Relaxed structures: Fm-3m ErAs(100) on Fm-3m ScAs(100)

9 cells of ErAs(100) on 10 of ScAs(100), with [01-1] along [01-2]; the film is strained by +0.5% and +0.5% in the plane and +0.1% along its normal. The learned potential PET-MAD placed the film on the substrate, for up to three pairs of terminations. DFT then relaxed up to 6 Å on each side of the interface, with the rest of the substrate held and the rest of the film rigid, and the same atoms of each slab alone.

The interface (95 As, 45 Er and 50 Sc atoms), relaxed in r2SCAN+rVV10:
190
Lattice="3.868 11.6041 0 -11.6041 3.868 0 0 0 40.32" pbc="T T F"
As -5.8 1.936 7.346
As -1.932 1.936 7.346
As -9.668 5.804 7.346
As -5.8 5.804 7.346
As -1.932 5.804 7.346
As 1.936 5.804 7.346
As -5.8 9.672 7.346
As -1.932 9.672 7.346
As 1.936 9.672 7.346
As -5.8 13.54 7.346
Sc -0.002 0.005 7.526
Sc -7.738 3.873 7.526
Sc -3.87 3.873 7.526
Sc -0.002 3.873 7.526
Sc -7.738 7.741 7.526
Sc -3.87 7.741 7.526
Sc -0.002 7.741 7.526
Sc -7.738 11.609 7.526
Sc -3.87 11.609 7.526
Sc -0.002 11.609 7.526
Sc -5.802 1.936 10.144
Sc -1.934 1.936 10.144
Sc -9.67 5.804 10.144
Sc -5.802 5.804 10.144
Sc -1.934 5.804 10.144
Sc 1.934 5.804 10.144
Sc -5.802 9.672 10.144
Sc -1.934 9.672 10.144
Sc 1.934 9.672 10.144
Sc -5.802 13.54 10.144
As -0.001 0.001 10.165
As -7.737 3.869 10.165
As -3.869 3.869 10.165
As -0.001 3.869 10.165
As -7.737 7.737 10.165
As -3.869 7.737 10.165
As -0.001 7.737 10.165
As -7.737 11.605 10.165
As -3.869 11.605 10.165
As -0.001 11.605 10.165
Sc 0 0 12.883
As -5.802 1.934 12.883
As -1.934 1.934 12.883
Sc -7.736 3.868 12.883
Sc -3.868 3.868 12.883
Sc 0 3.868 12.883
As -9.67 5.802 12.883
As -5.802 5.802 12.883
As -1.934 5.802 12.883
As 1.934 5.802 12.883
Sc -7.736 7.736 12.883
Sc -3.868 7.736 12.883
Sc 0 7.736 12.883
As -5.802 9.67 12.883
As -1.934 9.67 12.883
As 1.934 9.67 12.883
Sc -7.736 11.604 12.883
Sc -3.868 11.604 12.883
Sc 0 11.604 12.883
As -5.802 13.538 12.883
As 0.001 11.605 15.508
As 0.001 0.045 15.612
Sc -1.938 1.994 15.589
As -7.78 3.866 15.639
As -3.911 3.864 15.612
As 0.012 3.906 15.641
Sc -9.682 5.841 15.634
Sc -5.845 5.777 15.633
Sc -1.923 5.796 15.633
As -3.865 7.684 15.633
As 0.055 7.729 15.602
Sc -5.782 9.613 15.631
Sc -1.919 9.604 15.578
Sc -9.616 9.678 15.632
Sc 1.996 9.68 15.585
As -7.69 11.595 15.637
As -3.87 11.552 15.603
Sc -5.806 13.537 15.633
Sc -1.999 13.527 15.584
As -7.73 7.727 15.664
Sc -0.012 11.61 18.012
Sc -3.778 11.39 18.245
Sc -0.097 0.196 18.275
Sc -4.061 3.764 18.268
Sc -3.835 7.553 18.334
Sc 0.215 7.82 18.251
Sc -7.562 11.598 18.34
As -2.057 2.055 18.392
Sc -7.91 3.842 18.358
Sc 0.014 4.033 18.362
As -5.908 5.686 18.422
As -9.753 5.908 18.422
As -5.689 9.528 18.421
As -1.791 9.539 18.369
As -9.528 9.751 18.422
As 2.042 9.806 18.387
As -2.074 13.404 18.379
As -1.903 5.801 18.452
Sc -7.714 7.713 18.466
As -5.822 13.535 18.451
As -1.107 1.068 21.279
As -4.936 2.599 21.281
Er -2.403 3.745 21.301
As -8.804 3.815 21.262
As 0.077 4.942 21.262
Er -6.273 5.166 21.318
Er -10.166 6.277 21.314
As -3.819 6.521 21.26
As -7.668 7.671 21.266
Er -1.329 7.69 21.313
As 1.216 8.838 21.285
Er -5.164 9.064 21.324
Er -9.059 10.168 21.32
As -2.604 10.388 21.29
As -6.513 11.525 21.261
Er -3.736 12.936 21.317
Er -7.68 14.012 21.299
Er 0.096 11.505 21.442
Er -1.171 1.197 24.147
Er -8.924 3.796 24.132
As -2.481 3.789 24.133
Er 0.075 5.059 24.131
Er -3.792 6.393 24.133
Er -7.66 7.663 24.144
As -1.233 7.661 24.137
Er -6.391 11.532 24.133
As -3.784 12.841 24.138
As -7.657 14.089 24.134
Er -5.06 2.541 24.151
As -6.348 5.102 24.158
As -10.218 6.353 24.157
Er 1.354 8.911 24.15
As -5.099 8.973 24.16
As -8.968 10.221 24.159
Er -2.537 10.255 24.154
As 0.081 11.527 24.155
As -1.211 1.215 26.999
As -5.079 2.504 26.999
As -8.947 3.794 26.999
Er -2.5 3.794 26.999
Er -6.368 5.083 26.999
As 0.079 5.083 26.999
Er -10.236 6.372 26.999
As -3.789 6.372 26.999
As -7.657 7.662 26.999
Er -1.211 7.662 26.999
Er -5.079 8.951 26.999
As 1.368 8.951 26.999
Er -8.947 10.24 26.999
As -2.5 10.24 26.999
As -6.368 11.53 26.999
Er 0.079 11.53 26.999
Er -3.789 12.819 26.999
Er -7.657 14.108 26.999
Er -1.212 1.218 29.918
Er -5.081 2.507 29.918
Er -8.949 3.796 29.918
As -2.504 3.797 29.886
As -6.372 5.087 29.886
Er 0.077 5.086 29.918
As -10.24 6.376 29.886
Er -3.791 6.375 29.918
Er -7.659 7.664 29.918
As -1.215 7.665 29.886
As -5.082 8.955 29.886
Er 1.366 8.954 29.918
As -8.951 10.244 29.886
Er -2.502 10.243 29.918
Er -6.37 11.532 29.918
As 0.075 11.533 29.886
As -3.793 12.823 29.886
As -7.661 14.112 29.886
Er -2.504 3.798 32.717
Er -6.372 5.088 32.717
Er -10.24 6.377 32.717
Er -1.215 7.666 32.717
Er -5.083 8.956 32.717
Er -8.951 10.245 32.717
Er 0.074 11.535 32.717
Er -3.794 12.824 32.717
Er -7.662 14.113 32.717
As -1.213 1.219 32.863
As -5.081 2.509 32.863
As -8.949 3.798 32.863
As 0.076 5.087 32.863
As -3.792 6.377 32.863
As -7.66 7.666 32.863
As 1.366 8.955 32.863
As -2.502 10.245 32.863
As -6.37 11.534 32.863

The strained slab of Fm-3m ErAs(100) alone (45 As and 45 Er atoms), relaxed in r2SCAN+rVV10:
90
Lattice="3.868 11.6041 0 -11.6041 3.868 0 0 0 25.6" pbc="T T F"
As -1.194 1.204 7.019
As -5.062 2.493 7.019
As -8.93 3.783 7.019
As 0.095 5.072 7.019
As -3.773 6.361 7.019
As -7.641 7.651 7.019
As 1.384 8.94 7.019
As -2.484 10.229 7.019
As -6.352 11.519 7.019
Er -2.484 3.783 7.184
Er -6.352 5.072 7.184
Er -10.22 6.361 7.184
Er -1.194 7.651 7.184
Er -5.062 8.94 7.184
Er -8.931 10.229 7.184
Er 0.095 11.519 7.184
Er -3.773 12.808 7.184
Er -7.641 14.097 7.184
Er -1.194 1.204 9.925
Er -5.062 2.493 9.926
Er -8.93 3.782 9.925
Er 0.095 5.072 9.925
Er -3.773 6.361 9.925
Er -7.641 7.65 9.925
Er 1.385 8.94 9.925
Er -2.483 10.229 9.925
Er -6.351 11.518 9.925
As -2.484 3.783 9.957
As -6.352 5.072 9.957
As -10.22 6.361 9.957
As -1.194 7.651 9.957
As -5.062 8.94 9.957
As -8.93 10.229 9.957
As 0.095 11.519 9.957
As -3.773 12.808 9.957
As -7.641 14.097 9.957
As -1.194 1.203 12.8
As -5.062 2.493 12.8
As -8.93 3.782 12.8
Er -2.483 3.782 12.8
Er -6.351 5.071 12.8
As 0.096 5.071 12.8
Er -10.219 6.361 12.8
As -3.773 6.361 12.8
As -7.641 7.65 12.8
Er -1.194 7.65 12.8
Er -5.062 8.939 12.8
As 1.385 8.939 12.8
Er -8.93 10.229 12.8
As -2.483 10.229 12.8
As -6.351 11.518 12.8
Er 0.096 11.518 12.8
Er -3.773 12.807 12.8
Er -7.641 14.097 12.8
Er -1.196 1.206 15.72
Er -5.064 2.495 15.72
Er -8.932 3.785 15.72
As -2.487 3.786 15.687
As -6.355 5.075 15.687
Er 0.094 5.074 15.72
As -10.223 6.364 15.687
Er -3.774 6.363 15.72
Er -7.642 7.653 15.72
As -1.198 7.654 15.687
As -5.066 8.943 15.687
Er 1.383 8.942 15.72
As -8.934 10.232 15.687
Er -2.485 10.232 15.72
Er -6.353 11.521 15.72
As 0.092 11.522 15.687
As -3.776 12.811 15.687
As -7.644 14.101 15.687
Er -2.487 3.787 18.518
Er -6.356 5.076 18.518
Er -10.224 6.366 18.518
Er -1.198 7.655 18.518
Er -5.066 8.944 18.518
Er -8.934 10.234 18.518
Er 0.091 11.523 18.518
Er -3.777 12.812 18.518
Er -7.645 14.102 18.518
As -1.196 1.208 18.664
As -5.064 2.497 18.664
As -8.932 3.786 18.664
As 0.093 5.076 18.664
As -3.775 6.365 18.664
As -7.643 7.654 18.664
As 1.383 8.944 18.664
As -2.486 10.233 18.664
As -6.354 11.523 18.664
